Relaxed structures: SrPb3Ti4O12

In SrPb3Ti4O12, every Pb atom was replaced by Ca, Sn or Ba. Each began in the structure of SrPb3Ti4O12, and the atoms and the lattice relaxed within its symmetry.

SrPb3Ti4O12 (Amm2), relaxed in PBEsol (GPAW):
{"group": "Amm2", "cell": {"a": 7.787, "b": 7.776, "c": 8.162}, "sites": [["O", "4c", 0.2479, 0, 0.2138], ["O", "4c", 0.2501, 0, 0.7034], ["O", "4d", 0, 0.2429, 0.7115], ["O", "4e", 0.5, 0.2496, 0.7068], ["O", "8f", 0.2445, 0.2401, 0.9631], ["Pb", "2a", 0, 0, 0.51], ["Pb", "2b", 0.5, 0, 0.0126], ["Pb", "2b", 0.5, 0, 0.516], ["Sr", "2a", 0, 0, 0.9952], ["Ti", "8f", 0.2486, 0.2482, 0.2433]]}

SrCa3Ti4O12 (Amm2), relaxed in PBEsol (GPAW):
{"group": "Amm2", "cell": {"a": 7.686, "b": 7.636, "c": 7.704}, "sites": [["Ca", "2a", 0, 0, 0.4916], ["Ca", "2b", 0.5, 0, 0.4633], ["Ca", "2b", 0.5, 0, 0.9735], ["O", "4c", 0.2073, 0, 0.2669], ["O", "4c", 0.2936, 0, 0.6881], ["O", "4d", 0, 0.2102, 0.7146], ["O", "4e", 0.5, 0.2, 0.227], ["O", "8f", 0.2585, 0.2112, 0.9742], ["Sr", "2a", 0, 0, 0.9907], ["Ti", "8f", 0.2528, 0.2496, 0.7303]]}

SrSn3Ti4O12 (Amm2), relaxed in PBEsol (GPAW):
{"group": "Amm2", "cell": {"a": 7.611, "b": 7.579, "c": 8.996}, "sites": [["O", "4c", 0.2528, 0, 0.6846], ["O", "4c", 0.2553, 0, 0.2079], ["O", "4d", 0, 0.2361, 0.7002], ["O", "4e", 0.5, 0.2439, 0.6939], ["O", "8f", 0.239, 0.2279, 0.9473], ["Sn", "2a", 0, 0, 0.54], ["Sn", "2b", 0.5, 0, 0.0458], ["Sn", "2b", 0.5, 0, 0.5435], ["Sr", "2a", 0, 0, 0.0167], ["Ti", "8f", 0.2482, 0.2498, 0.2555]]}

SrBa3Ti4O12 (Amm2), relaxed in PBEsol (GPAW):
{"group": "Amm2", "cell": {"a": 7.902, "b": 7.906, "c": 8.02}, "sites": [["Ba", "2a", 0, 0, 0.4802], ["Ba", "2b", 0.5, 0, 0.48], ["Ba", "2b", 0.5, 0, 0.9806], ["O", "4c", 0.2464, 0, 0.2212], ["O", "4c", 0.2467, 0, 0.7235], ["O", "4d", 0, 0.248, 0.2207], ["O", "4e", 0.5, 0.2498, 0.7233], ["O", "8f", 0.2458, 0.2472, 0.9693], ["Sr", "2a", 0, 0, 0.9867], ["Ti", "8f", 0.2477, 0.2495, 0.7371]]}

SrBa3Ti4O12 (Amm2), held on the lattice of SrPb3Ti4O12, relaxed in r2SCAN (VASP):
{"group": "Amm2", "cell": {"a": 7.81, "b": 7.8, "c": 8.256}, "sites": [["Ba", "2a", 0, 0, 0.4823], ["Ba", "2b", 0.5, 0, 0.4824], ["Ba", "2b", 0.5, 0, 0.9837], ["O", "4c", 0.2472, 0, 0.2216], ["O", "4c", 0.2476, 0, 0.7195], ["O", "4d", 0, 0.2476, 0.2183], ["O", "4e", 0.5, 0.2497, 0.7226], ["O", "8f", 0.2448, 0.2449, 0.9647], ["Sr", "2a", 0, 0, 0.9921], ["Ti", "8f", 0.2477, 0.249, 0.7418]]}

SrBa3Ti4O12 (Amm2), held on the lattice of SrPb3Ti4O12, relaxed in PBEsol (GPAW):
{"group": "Amm2", "cell": {"a": 7.787, "b": 7.776, "c": 8.161}, "sites": [["Ba", "2a", 0, 0, 0.4816], ["Ba", "2b", 0.5, 0, 0.4815], ["Ba", "2b", 0.5, 0, 0.9826], ["O", "4c", 0.2472, 0, 0.2213], ["O", "4c", 0.2473, 0, 0.72], ["O", "4d", 0, 0.2472, 0.2185], ["O", "4e", 0.5, 0.2497, 0.7225], ["O", "8f", 0.2449, 0.2452, 0.9668], ["Sr", "2a", 0, 0, 0.9913], ["Ti", "8f", 0.2478, 0.2491, 0.7403]]}
